Relaxed structures from a DFT study of these cases:
- the reaction Zr* + F* + HCl(g) → ZrCl* + HF(g) at a top Zr atom (originally bonded to already come out onto the surface, 6.4 Å from its site, and has 6 F) on fluorinated monoclinic ZrO2(-111), with 18.0 F per nm²
- the reaction ZrCl* + 3 F* → Zr vacancy + ZrF3Cl(g) at a top Zr atom (originally bonded to already come out onto the surface, 6.4 Å from its site, and has 6 F) on fluorinated monoclinic ZrO2(-111), with 18.0 F per nm²
- the reaction Zr* + 4 F* → Zr vacancy + ZrF4(g) at a top Zr atom (originally bonded to already come out onto the surface, 6.4 Å from its site, and has 6 F) on fluorinated monoclinic ZrO2(-111), with 18.0 F per nm²
- the reaction Zr* + 4 F* + HCl(g) → Zr vacancy + ZrF3Cl(g) + HF(g) at a top Zr atom (originally bonded to already come out onto the surface, 6.4 Å from its site, and has 6 F) on fluorinated monoclinic ZrO2(-111), with 18.0 F per nm²
- the reaction Zr* + F* + SiCl4(g) → ZrCl* + SiFCl3(g) at a top Zr atom (originally bonded to already come out onto the surface, 6.4 Å from its site, and has 6 F) on fluorinated monoclinic ZrO2(-111), with 18.0 F per nm²
- the reaction Zr* + 4 F* + SiCl4(g) → Zr vacancy + ZrF3Cl(g) + SiFCl3(g) at a top Zr atom (originally bonded to already come out onto the surface, 6.4 Å from its site, and has 6 F) on fluorinated monoclinic ZrO2(-111), with 18.0 F per nm²
- a top Zr atom (originally bonded to already come out onto the surface, 6.4 Å from its site, and has 6 F) carrying 1 Cl (the surface has 1 F fewer) on fluorinated monoclinic ZrO2(-111), with 18.0 F per nm²

They can include metastable forms and reference structures, such as a clean host or a free molecule. Learned potentials proposed many of the starting structures, and made any amorphous part.

A slab (F48O48Zr36), relaxed in r2SCAN+rVV10 with the first 48 atoms held:
132
Lattice="11.9703 0 0 -4.9808 11.1149 0 0 0 30" pbc="T T F"
F 9.416 1.998 6.005
F 3.769 5.708 6.004
F -1.879 9.416 6
F 6.556 1.361 6.582
F 0.907 5.067 6.582
F 7.224 8.771 6.582
F 2.499 2.951 6.812
F 8.819 6.657 6.812
F 3.168 10.36 6.813
F -0.054 2.424 6.918
F 6.268 6.127 6.92
F 0.618 9.832 6.919
F 1.662 0.015 7.116
F 7.983 3.722 7.116
F 2.332 7.427 7.116
F 10.669 0.321 7.457
F 5.018 4.027 7.457
F -0.633 7.733 7.457
Zr 9.733 2.516 7.792
Zr 4.082 6.221 7.793
Zr -1.568 9.925 7.79
O 4.276 0.652 7.855
O -1.375 4.358 7.854
O 4.945 8.062 7.856
Zr 6.382 0.217 8.083
Zr 0.73 3.923 8.081
Zr 7.05 7.628 8.082
Zr 3.832 2.529 8.253
Zr -1.818 6.235 8.253
Zr 4.502 9.94 8.254
F 8.421 0.907 8.529
F 2.77 4.612 8.528
F -2.88 8.319 8.529
Zr 0.496 0.382 8.725
Zr 6.815 4.087 8.724
Zr 1.165 7.793 8.724
F 1.828 2.098 8.913
F 8.149 5.802 8.914
F 2.499 9.507 8.915
O 5.924 2.207 8.965
O 0.273 5.912 8.964
O 6.593 9.617 8.966
O -0.662 2.122 9.224
O 5.658 5.827 9.225
O 0.008 9.533 9.225
O 8.57 3.279 9.473
O 2.92 6.984 9.473
O -2.73 10.69 9.473
O 3.851 2.964 10.199
O -1.799 6.67 10.199
O 4.521 10.374 10.2
O 6.656 0.241 10.513
O 1.005 3.946 10.513
O 7.326 7.65 10.514
O 0.224 0.289 10.84
O 6.544 3.994 10.839
O 0.893 7.699 10.839
Zr 5.558 2.02 11.125
Zr -0.093 5.725 11.125
Zr 6.227 9.429 11.126
O 4.253 0.461 11.312
Zr -0.284 2.362 11.337
O -1.398 4.166 11.311
Zr 6.036 6.066 11.338
O 4.922 7.871 11.312
Zr 0.386 9.772 11.338
Zr 8.607 3.54 11.544
Zr 2.956 7.245 11.544
Zr -2.694 10.95 11.544
O 9.721 1.736 11.565
O 4.07 5.441 11.565
O -1.58 9.146 11.565
Zr 2.769 3.883 11.75
Zr 8.419 0.178 11.751
Zr -2.882 7.588 11.751
O 1.779 1.908 12.035
O 8.099 5.612 12.035
O 2.449 9.318 12.036
O 7.32 1.958 12.367
O 1.669 5.663 12.367
O -3.981 9.368 12.368
O 4.477 2.934 12.683
O -1.174 6.639 12.683
O 5.147 10.345 12.684
O -0.255 2.615 13.407
O 6.065 6.319 13.407
O 0.415 10.024 13.407
O 2.669 0.085 13.656
O 8.989 3.788 13.657
O 3.338 7.493 13.657
O 2.4 3.692 13.904
O -3.251 7.397 13.905
O 3.07 11.103 13.906
F 0.181 0.097 13.972
F 6.501 3.802 13.971
F 0.85 7.507 13.971
Zr 1.512 1.816 14.147
Zr 7.831 5.521 14.147
Zr 2.181 9.226 14.147
F 5.554 1.275 14.355
F -0.096 4.98 14.354
F 6.223 8.684 14.354
Zr 4.495 3.364 14.626
Zr -1.156 7.07 14.626
Zr 5.164 10.775 14.627
Zr 7.594 1.972 14.804
Zr 1.944 5.677 14.801
Zr -3.707 9.381 14.804
O 9.701 1.539 15.021
O 4.051 5.244 15.017
O -1.601 8.949 15.018
Zr -1.412 3.383 15.1
Zr 4.906 7.087 15.102
Zr -0.744 10.792 15.1
F 3.302 1.875 15.43
F -2.348 5.579 15.429
F 3.972 9.284 15.43
F 0.346 2.179 15.759
F 6.665 5.884 15.759
F 1.015 9.589 15.759
F 8.394 3.463 15.971
F 2.743 7.166 15.97
F -2.908 10.871 15.97
F 5.839 2.936 16.064
F 0.186 6.642 16.065
F 6.507 10.343 16.065
F 7.426 0.817 16.297
F 1.778 4.524 16.296
F 8.097 8.226 16.297
F 4.56 0.191 16.886
F -1.087 3.903 16.884
F 5.228 7.598 16.889

A slab (ClF47O48Zr36), relaxed in r2SCAN+rVV10 with the first 48 atoms held:
132
Lattice="11.9703 0 0 -4.9808 11.1149 0 0 0 30" pbc="T T F"
F 9.416 1.998 6.005
F 3.769 5.708 6.004
F -1.879 9.416 6
F 6.556 1.361 6.582
F 0.907 5.067 6.582
F 7.224 8.771 6.582
F 2.499 2.951 6.812
F 8.819 6.657 6.812
F 3.168 10.36 6.813
F -0.054 2.424 6.918
F 6.268 6.127 6.92
F 0.618 9.832 6.919
F 1.662 0.015 7.116
F 7.983 3.722 7.116
F 2.332 7.427 7.116
F 10.669 0.321 7.457
F 5.018 4.027 7.457
F -0.633 7.733 7.457
Zr 9.733 2.516 7.792
Zr 4.082 6.221 7.793
Zr -1.568 9.925 7.79
O 4.276 0.652 7.855
O -1.375 4.358 7.854
O 4.945 8.062 7.856
Zr 6.382 0.217 8.083
Zr 0.73 3.923 8.081
Zr 7.05 7.628 8.082
Zr 3.832 2.529 8.253
Zr -1.818 6.235 8.253
Zr 4.502 9.94 8.254
F 8.421 0.907 8.529
F 2.77 4.612 8.528
F -2.88 8.319 8.529
Zr 0.496 0.382 8.725
Zr 6.815 4.087 8.724
Zr 1.165 7.793 8.724
F 1.828 2.098 8.913
F 8.149 5.802 8.914
F 2.499 9.507 8.915
O 5.924 2.207 8.965
O 0.273 5.912 8.964
O 6.593 9.617 8.966
O -0.662 2.122 9.224
O 5.658 5.827 9.225
O 0.008 9.533 9.225
O 8.57 3.279 9.473
O 2.92 6.984 9.473
O -2.73 10.69 9.473
O 3.851 2.966 10.197
O -1.8 6.671 10.2
O 4.521 10.372 10.2
O 6.656 0.242 10.513
O 1.006 3.947 10.51
O 7.327 7.649 10.518
O 0.223 0.287 10.841
O 6.544 3.993 10.84
O 0.894 7.7 10.839
Zr 5.556 2.02 11.124
Zr -0.092 5.725 11.123
Zr 6.228 9.429 11.129
O 4.251 0.46 11.308
Zr -0.288 2.363 11.339
O -1.397 4.166 11.302
Zr 6.039 6.065 11.343
O 4.923 7.871 11.314
Zr 0.385 9.771 11.338
Zr 8.608 3.543 11.543
Zr 2.957 7.248 11.543
Zr -2.694 10.947 11.543
O 9.719 1.735 11.562
O 4.072 5.442 11.569
O -1.58 9.143 11.567
Zr 8.419 0.178 11.749
Zr 2.768 3.886 11.744
Zr -2.883 7.582 11.757
O 1.774 1.91 12.03
O 8.101 5.608 12.042
O 2.449 9.319 12.035
O 7.319 1.959 12.37
O 1.669 5.666 12.366
O -3.98 9.365 12.373
O 4.468 2.931 12.676
O -1.17 6.633 12.685
O 5.148 10.35 12.686
O -0.267 2.614 13.411
O 6.077 6.326 13.41
O 0.416 10.027 13.406
O 9.012 3.785 13.647
O 2.669 0.087 13.652
O 3.338 7.496 13.656
O 2.397 3.698 13.899
F 6.49 3.807 13.948
O -3.248 7.389 13.913
O 3.071 11.107 13.902
F 0.182 0.1 13.972
F 0.853 7.512 13.962
Zr 1.512 1.82 14.135
Zr 2.184 9.23 14.148
Zr 7.835 5.506 14.163
F 5.545 1.277 14.342
F -0.087 4.969 14.38
F 6.223 8.692 14.354
Zr 4.485 3.37 14.618
Zr -1.149 7.076 14.623
Zr 5.164 10.792 14.628
Zr 7.579 1.979 14.781
Zr 1.953 5.687 14.796
Zr -3.708 9.381 14.801
O 9.687 1.559 15.029
O 4.055 5.253 15.004
O -1.601 8.952 15.013
Zr -1.419 3.385 15.123
Zr 4.913 7.096 15.099
Zr -0.746 10.796 15.098
F 3.295 1.877 15.423
F -2.327 5.572 15.422
F 3.976 9.295 15.425
F 0.354 2.192 15.746
F 6.662 5.89 15.764
F 1.015 9.594 15.757
F 8.314 3.533 15.907
F 2.748 7.177 15.967
F -2.908 10.87 15.968
F 5.82 2.937 16.053
F 0.198 6.658 16.061
F 6.501 10.354 16.065
F 7.419 0.836 16.285
F 1.81 4.536 16.297
F 8.093 8.231 16.298
F 4.559 0.199 16.882
F 5.228 7.608 16.887
Cl -1.162 3.833 17.428

A slab (ClF47O48Zr36), relaxed in r2SCAN+rVV10 with the first 48 atoms held:
132
Lattice="11.9703 0 0 -4.9808 11.1149 0 0 0 30" pbc="T T F"
F 9.416 1.998 6.005
F 3.769 5.708 6.004
F -1.879 9.416 6
F 6.556 1.361 6.582
F 0.907 5.067 6.582
F 7.224 8.771 6.582
F 2.499 2.951 6.812
F 8.819 6.657 6.812
F 3.168 10.36 6.813
F -0.054 2.424 6.918
F 6.268 6.127 6.92
F 0.618 9.832 6.919
F 1.662 0.015 7.116
F 7.983 3.722 7.116
F 2.332 7.427 7.116
F 10.669 0.321 7.457
F 5.018 4.027 7.457
F -0.633 7.733 7.457
Zr 9.733 2.516 7.792
Zr 4.082 6.221 7.793
Zr -1.568 9.925 7.79
O 4.276 0.652 7.855
O -1.375 4.358 7.854
O 4.945 8.062 7.856
Zr 6.382 0.217 8.083
Zr 0.73 3.923 8.081
Zr 7.05 7.628 8.082
Zr 3.832 2.529 8.253
Zr -1.818 6.235 8.253
Zr 4.502 9.94 8.254
F 8.421 0.907 8.529
F 2.77 4.612 8.528
F -2.88 8.319 8.529
Zr 0.496 0.382 8.725
Zr 6.815 4.087 8.724
Zr 1.165 7.793 8.724
F 1.828 2.098 8.913
F 8.149 5.802 8.914
F 2.499 9.507 8.915
O 5.924 2.207 8.965
O 0.273 5.912 8.964
O 6.593 9.617 8.966
O -0.662 2.122 9.224
O 5.658 5.827 9.225
O 0.008 9.533 9.225
O 8.57 3.279 9.473
O 2.92 6.984 9.473
O -2.73 10.69 9.473
O 3.848 2.973 10.199
O -1.801 6.662 10.199
O 4.525 10.37 10.192
O 6.653 0.254 10.513
O 1.002 3.951 10.525
O 7.334 7.631 10.518
O 0.222 0.288 10.837
O 6.552 3.997 10.843
O 0.89 7.699 10.837
Zr 5.529 2.036 11.146
Zr -0.084 5.728 11.123
Zr 6.24 9.42 11.12
O 4.242 0.462 11.291
Zr -0.283 2.364 11.337
O -1.404 4.169 11.338
Zr 6.037 6.059 11.348
O 4.931 7.869 11.301
Zr 0.385 9.782 11.343
Zr 8.61 3.545 11.542
Zr 2.958 7.26 11.543
Zr -2.694 10.946 11.543
O 9.711 1.739 11.571
O 4.071 5.45 11.558
O -1.571 9.142 11.586
Zr 8.42 0.163 11.715
Zr 2.789 3.886 11.769
Zr -2.882 7.577 11.757
O 1.774 1.906 12.026
O 2.433 9.329 12.024
O 8.113 5.589 12.081
O 7.306 1.967 12.389
O 1.681 5.678 12.378
O -3.976 9.357 12.358
O 4.479 2.94 12.699
O -1.175 6.642 12.667
O 5.165 10.338 12.659
O -0.265 2.618 13.406
O 6.059 6.286 13.411
O 0.457 10.144 13.414
O 2.666 0.082 13.648
O 3.357 7.565 13.625
O 8.917 3.712 13.739
F 0.193 0.088 13.943
O 2.37 3.693 13.909
O -3.255 7.391 13.915
F 0.834 7.568 13.907
O 3.117 11.099 13.853
Zr 1.509 1.804 14.127
F 6.446 3.771 14.192
Zr 7.798 5.513 14.198
Zr 2.181 9.248 14.167
F -0.09 4.989 14.303
F 6.23 8.679 14.344
F 5.541 1.411 14.514
Zr 7.678 1.944 14.645
Zr -1.153 7.098 14.595
Zr 5.194 10.779 14.599
Zr 4.4 3.41 14.724
Zr 1.918 5.717 14.776
Zr -3.689 9.379 14.801
O 9.74 1.539 15.016
O 3.992 5.338 14.952
O -1.584 8.976 14.974
Zr -1.352 3.392 15.126
Zr 4.879 7.141 15.108
Zr -0.737 10.832 15.118
F 3.225 1.84 15.429
F -2.295 5.584 15.376
F 3.983 9.332 15.436
F 0.343 2.136 15.756
F 6.647 6.05 15.777
F 0.98 9.573 15.76
F 2.666 7.288 15.895
F 0.209 6.651 16.014
F 6.528 10.336 16.044
F -2.903 10.852 15.978
F 7.368 0.802 16.158
F 1.824 4.554 16.274
F 8.14 8.242 16.311
F 5.255 3.224 16.423
Cl 8.233 3.562 16.518
F -0.849 4.03 16.83
F 4.533 0.17 16.921
F 5.094 7.597 16.927

A slab (ClF47O48Zr36), relaxed in r2SCAN+rVV10 with the first 48 atoms held:
132
Lattice="11.9703 0 0 -4.9808 11.1149 0 0 0 30" pbc="T T F"
F 9.416 1.998 6.005
F 3.769 5.708 6.004
F -1.879 9.416 6
F 6.556 1.361 6.582
F 0.907 5.067 6.582
F 7.224 8.771 6.582
F 2.499 2.951 6.812
F 8.819 6.657 6.812
F 3.168 10.36 6.813
F -0.054 2.424 6.918
F 6.268 6.127 6.92
F 0.618 9.832 6.919
F 1.662 0.015 7.116
F 7.983 3.722 7.116
F 2.332 7.427 7.116
F 10.669 0.321 7.457
F 5.018 4.027 7.457
F -0.633 7.733 7.457
Zr 9.733 2.516 7.792
Zr 4.082 6.221 7.793
Zr -1.568 9.925 7.79
O 4.276 0.652 7.855
O -1.375 4.358 7.854
O 4.945 8.062 7.856
Zr 6.382 0.217 8.083
Zr 0.73 3.923 8.081
Zr 7.05 7.628 8.082
Zr 3.832 2.529 8.253
Zr -1.818 6.235 8.253
Zr 4.502 9.94 8.254
F 8.421 0.907 8.529
F 2.77 4.612 8.528
F -2.88 8.319 8.529
Zr 0.496 0.382 8.725
Zr 6.815 4.087 8.724
Zr 1.165 7.793 8.724
F 1.828 2.098 8.913
F 8.149 5.802 8.914
F 2.499 9.507 8.915
O 5.924 2.207 8.965
O 0.273 5.912 8.964
O 6.593 9.617 8.966
O -0.662 2.122 9.224
O 5.658 5.827 9.225
O 0.008 9.533 9.225
O 8.57 3.279 9.473
O 2.92 6.984 9.473
O -2.73 10.69 9.473
O 3.835 2.957 10.206
O -1.797 6.674 10.2
O 4.527 10.391 10.191
O 6.646 0.249 10.511
O 1.007 3.941 10.497
O 7.328 7.652 10.519
O 0.223 0.296 10.825
O 6.544 3.998 10.843
O 0.892 7.697 10.842
Zr 5.551 2.031 11.126
Zr -0.094 5.731 11.131
Zr 6.219 9.424 11.125
O 4.246 0.471 11.327
Zr -0.281 2.353 11.253
O -1.388 4.161 11.306
Zr 6.032 6.063 11.342
O 4.916 7.868 11.284
Zr 0.38 9.775 11.334
Zr 2.954 7.238 11.545
O 9.745 1.742 11.593
Zr 8.617 3.556 11.576
O 4.06 5.434 11.58
O -1.585 9.158 11.573
Zr -2.704 10.982 11.573
Zr 8.415 0.182 11.739
Zr -2.879 7.597 11.749
Zr 2.748 3.863 11.784
O 8.11 5.62 12.035
O 2.449 9.326 12.019
O 1.705 1.927 12.116
O 7.326 1.972 12.358
O 1.652 5.646 12.379
O -3.99 9.386 12.367
O 4.459 2.939 12.687
O -1.165 6.638 12.694
O 5.13 10.338 12.666
F -0.319 2.716 13.332
O 6.082 6.349 13.398
O 0.429 10.016 13.403
O 3.363 7.521 13.629
O 2.676 0.021 13.668
O 8.968 3.798 13.694
O 8.054 0.008 13.885
F 0.139 0.21 13.866
O -3.233 7.422 13.899
O 2.379 3.7 13.962
F 6.484 3.84 13.951
F 0.857 7.508 13.979
Zr 2.209 9.229 14.142
Zr 7.856 5.534 14.154
F 5.576 1.298 14.337
Zr 1.508 1.812 14.348
F 6.24 8.723 14.33
F -0.134 4.941 14.456
Zr 4.495 3.408 14.625
Zr -1.161 7.106 14.635
Zr 5.158 10.839 14.598
Zr 7.617 2.027 14.752
Zr 1.929 5.682 14.844
Zr -3.703 9.447 14.751
O 9.695 1.607 14.984
O 4.041 5.288 15.013
Zr 4.924 7.124 15.076
O -1.607 8.984 15.068
Zr -0.703 10.803 15.068
F 3.365 1.87 15.434
Zr -1.4 3.417 15.439
F 3.999 9.32 15.408
F -2.354 5.632 15.481
O 0.254 2.342 15.673
F 6.67 5.913 15.75
F 1.052 9.624 15.752
F 2.721 7.242 15.928
F -3.048 11.051 15.896
F 8.344 3.495 16.01
F 6.505 10.406 16.008
F 5.813 2.977 16.06
F 0.175 6.675 16.082
F 7.443 0.874 16.257
F 8.097 8.319 16.268
F 1.824 4.61 16.394
F 4.479 0.109 16.897
F 5.219 7.619 16.872
Cl -1.258 3.954 17.709

A slab (ClF47O48Zr36), relaxed in r2SCAN+rVV10 with the first 48 atoms held:
132
Lattice="11.9703 0 0 -4.9808 11.1149 0 0 0 30" pbc="T T F"
F 9.416 1.998 6.005
F 3.769 5.708 6.004
F -1.879 9.416 6
F 6.556 1.361 6.582
F 0.907 5.067 6.582
F 7.224 8.771 6.582
F 2.499 2.951 6.812
F 8.819 6.657 6.812
F 3.168 10.36 6.813
F -0.054 2.424 6.918
F 6.268 6.127 6.92
F 0.618 9.832 6.919
F 1.662 0.015 7.116
F 7.983 3.722 7.116
F 2.332 7.427 7.116
F 10.669 0.321 7.457
F 5.018 4.027 7.457
F -0.633 7.733 7.457
Zr 9.733 2.516 7.792
Zr 4.082 6.221 7.793
Zr -1.568 9.925 7.79
O 4.276 0.652 7.855
O -1.375 4.358 7.854
O 4.945 8.062 7.856
Zr 6.382 0.217 8.083
Zr 0.73 3.923 8.081
Zr 7.05 7.628 8.082
Zr 3.832 2.529 8.253
Zr -1.818 6.235 8.253
Zr 4.502 9.94 8.254
F 8.421 0.907 8.529
F 2.77 4.612 8.528
F -2.88 8.319 8.529
Zr 0.496 0.382 8.725
Zr 6.815 4.087 8.724
Zr 1.165 7.793 8.724
F 1.828 2.098 8.913
F 8.149 5.802 8.914
F 2.499 9.507 8.915
O 5.924 2.207 8.965
O 0.273 5.912 8.964
O 6.593 9.617 8.966
O -0.662 2.122 9.224
O 5.658 5.827 9.225
O 0.008 9.533 9.225
O 8.57 3.279 9.473
O 2.92 6.984 9.473
O -2.73 10.69 9.473
O 3.848 2.968 10.182
O -1.795 6.683 10.197
O 4.512 10.395 10.221
O 6.646 0.188 10.494
O 1.02 3.941 10.498
O 7.317 7.669 10.515
O 0.224 0.284 10.842
O 6.535 4.012 10.827
O 0.908 7.709 10.842
Zr 5.578 2.01 11.101
Zr -0.095 5.713 11.118
Zr 6.215 9.442 11.146
O 4.257 0.452 11.323
Zr -0.282 2.357 11.33
O -1.379 4.152 11.259
Zr 6.043 6.071 11.333
O 4.914 7.889 11.31
Zr 0.392 9.766 11.327
Zr 8.606 3.534 11.55
Zr 2.959 7.246 11.542
Zr -2.687 10.941 11.533
O 9.751 1.724 11.589
O 4.071 5.451 11.563
O -1.57 9.143 11.578
Zr 2.775 3.886 11.723
Zr 8.409 0.198 11.785
Zr -2.887 7.581 11.755
O 1.787 1.901 12.036
O 8.088 5.625 12.011
O 2.445 9.33 12.112
O 7.351 1.951 12.185
O 1.668 5.648 12.361
O -3.974 9.374 12.365
O 4.474 2.941 12.63
O -1.178 6.611 12.676
O 5.097 10.357 12.759
O -0.255 2.575 13.421
O 6.083 6.351 13.4
O 0.424 10.059 13.437
O 9.155 3.945 13.597
O 3.365 7.448 13.647
O 2.697 0.065 13.679
O 2.445 3.686 13.904
F 6.52 3.84 13.915
O -3.241 7.397 13.914
F 0.845 7.483 13.924
F 0.227 0.08 14.005
Zr 1.548 1.833 14.136
Zr 7.85 5.481 14.141
F 5.661 1.385 14.212
Zr 2.214 9.13 14.209
O 2.962 11.077 14.177
F -0.084 4.944 14.385
F 6.295 8.695 14.406
Zr 4.574 3.377 14.552
Zr -1.159 7.013 14.619
Zr 5.203 10.772 14.701
Zr 1.959 5.657 14.799
Zr -3.627 9.378 14.823
O 4.074 5.236 15.033
O -1.531 8.926 14.952
Zr -0.652 10.769 14.992
O 9.645 1.502 15.101
Zr -1.472 3.324 15.052
Zr 4.958 7.065 15.087
F 3.429 1.829 15.391
F 4.049 9.208 15.43
F -2.384 5.585 15.487
Zr 7.41 1.552 15.555
F 0.408 2.153 15.746
F 6.696 5.875 15.762
F 0.951 9.375 15.774
F 8.241 3.383 15.856
F 2.704 7.214 15.924
F 5.835 2.946 16.14
F 0.208 6.626 16.05
F 6.602 10.369 16.105
F -2.647 10.784 16.068
F 1.821 4.524 16.309
F 8.198 8.247 16.336
F 5.575 0.516 16.394
F 5.228 7.526 16.903
F 8.047 0.583 17.033
Cl -1.212 3.775 17.376

A slab (ClF47O48Zr36), relaxed in r2SCAN+rVV10 with the first 48 atoms held:
132
Lattice="11.9703 0 0 -4.9808 11.1149 0 0 0 30" pbc="T T F"
F 9.416 1.998 6.005
F 3.769 5.708 6.004
F -1.879 9.416 6
F 6.556 1.361 6.582
F 0.907 5.067 6.582
F 7.224 8.771 6.582
F 2.499 2.951 6.812
F 8.819 6.657 6.812
F 3.168 10.36 6.813
F -0.054 2.424 6.918
F 6.268 6.127 6.92
F 0.618 9.832 6.919
F 1.662 0.015 7.116
F 7.983 3.722 7.116
F 2.332 7.427 7.116
F 10.669 0.321 7.457
F 5.018 4.027 7.457
F -0.633 7.733 7.457
Zr 9.733 2.516 7.792
Zr 4.082 6.221 7.793
Zr -1.568 9.925 7.79
O 4.276 0.652 7.855
O -1.375 4.358 7.854
O 4.945 8.062 7.856
Zr 6.382 0.217 8.083
Zr 0.73 3.923 8.081
Zr 7.05 7.628 8.082
Zr 3.832 2.529 8.253
Zr -1.818 6.235 8.253
Zr 4.502 9.94 8.254
F 8.421 0.907 8.529
F 2.77 4.612 8.528
F -2.88 8.319 8.529
Zr 0.496 0.382 8.725
Zr 6.815 4.087 8.724
Zr 1.165 7.793 8.724
F 1.828 2.098 8.913
F 8.149 5.802 8.914
F 2.499 9.507 8.915
O 5.924 2.207 8.965
O 0.273 5.912 8.964
O 6.593 9.617 8.966
O -0.662 2.122 9.224
O 5.658 5.827 9.225
O 0.008 9.533 9.225
O 8.57 3.279 9.473
O 2.92 6.984 9.473
O -2.73 10.69 9.473
O 3.844 2.954 10.205
O -1.82 6.661 10.202
O 4.53 10.374 10.213
O 6.665 0.252 10.536
O 0.982 3.873 10.505
O 7.357 7.656 10.575
O 0.245 0.308 10.823
O 6.553 3.992 10.825
O 0.866 7.72 10.823
Zr 5.571 2.014 11.111
Zr -0.085 5.721 11.134
Zr 6.188 9.438 11.175
O 4.238 0.46 11.294
Zr -0.286 2.348 11.276
O -1.404 4.153 11.338
O 4.94 7.85 11.255
Zr 0.403 9.764 11.34
Zr 6.046 6.064 11.373
O 9.731 1.755 11.52
Zr 8.608 3.552 11.49
Zr 2.953 7.226 11.541
Zr -2.671 10.973 11.515
O 4.125 5.4 11.624
O -1.588 9.16 11.619
Zr 8.461 0.162 11.796
Zr 2.767 3.888 11.8
Zr -2.868 7.557 11.783
O 2.454 9.299 11.998
O 8.079 5.581 12.126
O 1.701 5.667 12.136
O 1.767 1.867 12.162
O 7.356 1.995 12.383
O -3.978 9.444 12.399
O 4.48 2.823 12.672
O -1.187 6.608 12.685
O 5.218 10.369 12.75
F -0.178 2.737 13.351
O 0.494 10.184 13.372
O 6.027 6.403 13.468
F 8.929 3.763 13.642
O 3.484 7.578 13.572
O 2.651 0.013 13.868
O -3.275 7.436 13.925
O 3.075 11.077 13.855
O 2.504 3.756 13.95
F 0.808 7.664 13.986
Zr 2.227 9.184 14.118
O 6.496 3.854 14.22
F 9.863 1.682 14.309
Zr 1.439 1.809 14.27
F 0.172 5.163 14.31
Zr 7.75 5.473 14.278
Zr -3.541 9.447 14.518
O 0.225 0.202 14.633
Zr 4.62 3.297 14.57
F 6.258 8.84 14.606
Zr 7.698 2.034 14.666
Zr -1.094 6.983 14.652
Zr 5.157 10.866 14.819
O 5.735 1.5 15.016
O -1.527 8.942 14.97
Zr 4.806 7.039 15.057
Zr -0.533 10.898 15.068
O 4.094 5.145 15.332
F -2.419 5.618 15.433
F 3.918 9.229 15.405
F 3.274 1.828 15.459
Zr 1.851 5.17 15.536
F 0.919 3.074 15.769
F 1.155 9.804 15.788
F 6.724 6.187 15.852
F 2.653 7.083 15.852
F 8.137 3.356 16.036
F 8.596 0.722 16.078
F 0.194 6.503 16.228
F -3.958 9.063 16.443
F 5.78 10.452 16.73
F 5.248 7.812 16.914
F -1.152 10.82 16.867
F 2.123 4.671 17.316
Zr 6.552 9.048 18.198
F -4.33 10.459 18.825
Cl 7.676 7.115 18.951
F 5.081 9.227 19.359
